Relaxed structures: Ag(001) on Mo-ended MoC(0001) (tungsten carbide structure)

The metal film is strained to fit the substrate, and the learned potential PET-MAD placed it. DFT then relaxed the substrate's upper half and the film's two nearest planes, with the rest of the film rigid.

The interface (44 Ag, 36 C and 36 Mo atoms), relaxed in r2SCAN+rVV10:
116
Lattice="-4.3589 7.5499 0 -7.2649 -7.5499 0 0 0 26.5805" pbc="T T F"
C -7.264 -4.193 5.5
C -4.358 -4.193 5.5
C -8.717 -1.677 5.5
C -5.811 -1.677 5.5
C -2.905 -1.677 5.5
C -10.17 0.84 5.5
C -7.264 0.84 5.5
C -4.358 0.84 5.5
C -1.452 0.84 5.5
C -5.811 3.357 5.5
C -2.905 3.357 5.5
C -4.358 5.873 5.5
Mo -5.812 -5.032 6.581
Mo -7.265 -2.516 6.581
Mo -4.359 -2.516 6.581
Mo -8.718 0.001 6.581
Mo -5.812 0.001 6.581
Mo -2.906 0.001 6.581
Mo 0 0.001 6.581
Mo -7.265 2.518 6.581
Mo -4.359 2.518 6.581
Mo -1.453 2.518 6.581
Mo -5.812 5.034 6.581
Mo -2.906 5.034 6.581
C -7.265 -4.194 8.069
C -4.359 -4.194 8.069
C -8.718 -1.678 8.069
C -5.812 -1.678 8.069
C -2.906 -1.678 8.069
C -10.171 0.839 8.069
C -7.265 0.839 8.069
C -4.359 0.839 8.069
C -1.453 0.839 8.069
C -5.812 3.356 8.069
C -2.906 3.356 8.069
C -4.359 5.872 8.069
Mo -8.719 -5.026 9.432
Mo -5.807 -5.035 9.431
Mo -10.167 -2.511 9.433
Mo -7.258 -2.518 9.436
Mo -4.352 -2.518 9.434
Mo -8.716 -0.003 9.435
Mo -5.812 -0.001 9.433
Mo -2.908 0.004 9.43
Mo -0.004 0.006 9.423
Mo -7.262 2.515 9.436
Mo -4.358 2.522 9.433
Mo -5.809 5.036 9.432
C -7.249 -4.203 10.891
C -4.348 -4.205 10.899
C -8.701 -1.683 10.91
C -5.791 -1.687 10.894
C -2.892 -1.675 10.894
C -10.179 0.833 10.871
C -7.27 0.827 10.902
C -4.37 0.844 10.889
C -1.468 0.861 10.882
C -5.81 3.365 10.899
C -2.905 3.379 10.895
C -4.36 5.891 10.871
Mo -5.788 -5.081 12.226
Mo -8.721 -4.999 12.219
Mo -10.195 -2.46 12.233
Mo -7.211 -2.545 12.223
Mo -4.319 -2.532 12.229
Mo -8.765 -0.005 12.238
Mo -5.817 -0.003 12.223
Mo -2.921 0.014 12.213
Mo -0.019 0.021 12.203
Mo -7.258 2.504 12.238
Mo -4.362 2.542 12.225
Mo -5.767 5.053 12.231
Ag -8.477 -1.856 14.55
Ag -1.625 0.96 14.53
Ag -7.144 -4.404 14.583
Ag -4.311 -4.248 14.639
Ag -5.659 -1.727 14.561
Ag -2.748 -1.588 14.562
Ag -7.37 0.746 14.573
Ag -4.483 0.924 14.579
Ag -5.837 3.429 14.637
Ag -2.989 3.498 14.563
Ag -10.804 -0.472 14.779
Ag -9.648 1.366 16.634
Ag -4.781 5.337 16.626
Ag -8.679 -4.201 16.891
Ag -5.922 -3.455 16.909
Ag -3.167 -2.866 16.931
Ag -6.482 -0.701 16.928
Ag -3.57 -0.123 16.918
Ag -6.916 2.031 16.934
Ag -4.167 2.623 16.927
Ag -9.296 -1.423 17.035
Ag -0.748 0.576 17.01
Ag -7.012 -5.219 19.033
Ag -7.54 -2.473 19.033
Ag -4.767 -1.787 19.033
Ag -1.993 -1.101 19.033
Ag -10.843 -0.414 19.033
Ag -8.069 0.272 19.033
Ag -5.295 0.958 19.033
Ag -2.521 1.645 19.033
Ag -8.597 3.018 19.033
Ag -5.823 3.704 19.033
Ag -3.049 4.39 19.033
Ag -8.663 -4.189 21.071
Ag -5.889 -3.503 21.071
Ag -3.115 -2.817 21.071
Ag -9.192 -1.444 21.071
Ag -6.418 -0.757 21.071
Ag -3.644 -0.071 21.071
Ag -0.87 0.615 21.071
Ag -9.72 1.302 21.071
Ag -6.946 1.988 21.071
Ag -4.172 2.674 21.071
Ag -4.701 5.42 21.071

The substrate's slab alone (36 C and 36 Mo atoms), relaxed in r2SCAN+rVV10:
72
Lattice="-4.3589 7.5499 0 -7.2649 -7.5499 0 0 0 26.5805" pbc="T T F"
C -7.264 -4.193 5.5
C -4.358 -4.193 5.5
C -8.717 -1.677 5.5
C -5.811 -1.677 5.5
C -2.905 -1.677 5.5
C -10.17 0.84 5.5
C -7.264 0.84 5.5
C -4.358 0.84 5.5
C -1.452 0.84 5.5
C -5.811 3.357 5.5
C -2.905 3.357 5.5
C -4.358 5.873 5.5
Mo -5.812 -5.032 6.581
Mo -7.265 -2.516 6.581
Mo -4.359 -2.516 6.581
Mo -8.718 0.001 6.581
Mo -5.812 0.001 6.581
Mo -2.906 0.001 6.581
Mo 0 0.001 6.581
Mo -7.265 2.518 6.581
Mo -4.359 2.518 6.581
Mo -1.453 2.518 6.581
Mo -5.812 5.034 6.581
Mo -2.906 5.034 6.581
C -7.265 -4.194 8.069
C -4.359 -4.194 8.069
C -8.718 -1.678 8.069
C -5.812 -1.678 8.069
C -2.906 -1.678 8.069
C -10.171 0.839 8.069
C -7.265 0.839 8.069
C -4.359 0.839 8.069
C -1.453 0.839 8.069
C -5.812 3.356 8.069
C -2.906 3.356 8.069
C -4.359 5.872 8.069
Mo -7.264 -7.549 9.435
Mo -5.811 -5.033 9.435
Mo -10.17 -2.516 9.435
Mo -7.264 -2.516 9.435
Mo -4.358 -2.516 9.435
Mo -8.717 0.001 9.435
Mo -5.811 0.001 9.435
Mo -2.905 0.001 9.435
Mo -7.264 2.517 9.435
Mo -4.358 2.517 9.435
Mo -1.452 2.517 9.435
Mo -5.811 5.034 9.435
C -7.264 -4.193 10.896
C -4.358 -4.193 10.896
C -8.717 -1.676 10.896
C -5.811 -1.677 10.896
C -2.905 -1.677 10.896
C -10.17 0.84 10.896
C -7.264 0.84 10.896
C -4.357 0.84 10.896
C -1.452 0.84 10.896
C -5.811 3.357 10.896
C -2.905 3.357 10.896
C -4.358 5.873 10.896
Mo -7.264 -7.549 12.218
Mo -5.811 -5.033 12.218
Mo -7.264 -2.516 12.218
Mo -4.358 -2.516 12.218
Mo -8.717 0 12.218
Mo -5.811 0.001 12.218
Mo -2.905 0.001 12.218
Mo -7.264 2.517 12.218
Mo -4.358 2.517 12.218
Mo -1.452 2.517 12.218
Mo -5.811 5.034 12.218
Mo -2.905 5.034 12.218

The strained film alone (44 Ag atoms), relaxed in r2SCAN+rVV10:
44
Lattice="-4.3589 7.5499 0 -7.2649 -7.5499 0 0 0 26.5805" pbc="T T F"
Ag -7.579 -5.124 14.408
Ag -4.805 -4.437 14.408
Ag -8.107 -2.378 14.408
Ag -5.333 -1.692 14.408
Ag -2.559 -1.005 14.408
Ag -11.409 -0.319 14.408
Ag -8.635 0.367 14.408
Ag -5.861 1.054 14.408
Ag -3.088 1.74 14.408
Ag -6.39 3.799 14.408
Ag -3.616 4.486 14.408
Ag -5.927 -6.153 16.484
Ag -9.229 -4.094 16.484
Ag -6.455 -3.407 16.484
Ag -3.681 -2.721 16.484
Ag -9.757 -1.348 16.484
Ag -6.984 -0.662 16.484
Ag -4.21 0.025 16.484
Ag -1.436 0.711 16.484
Ag -7.512 2.084 16.484
Ag -4.738 2.77 16.484
Ag -5.266 5.516 16.484
Ag -7.576 -5.121 18.6
Ag -4.803 -4.435 18.6
Ag -8.105 -2.376 18.6
Ag -5.331 -1.689 18.6
Ag -2.557 -1.003 18.6
Ag -11.407 -0.316 18.6
Ag -8.633 0.37 18.6
Ag -5.859 1.056 18.6
Ag -3.085 1.743 18.6
Ag -6.388 3.802 18.6
Ag -3.614 4.488 18.6
Ag -5.925 -6.151 20.637
Ag -9.227 -4.091 20.637
Ag -6.454 -3.405 20.637
Ag -3.68 -2.719 20.637
Ag -9.756 -1.346 20.637
Ag -6.982 -0.66 20.637
Ag -4.208 0.027 20.637
Ag -1.434 0.713 20.637
Ag -7.51 2.086 20.637
Ag -4.736 2.772 20.637
Ag -5.265 5.518 20.637
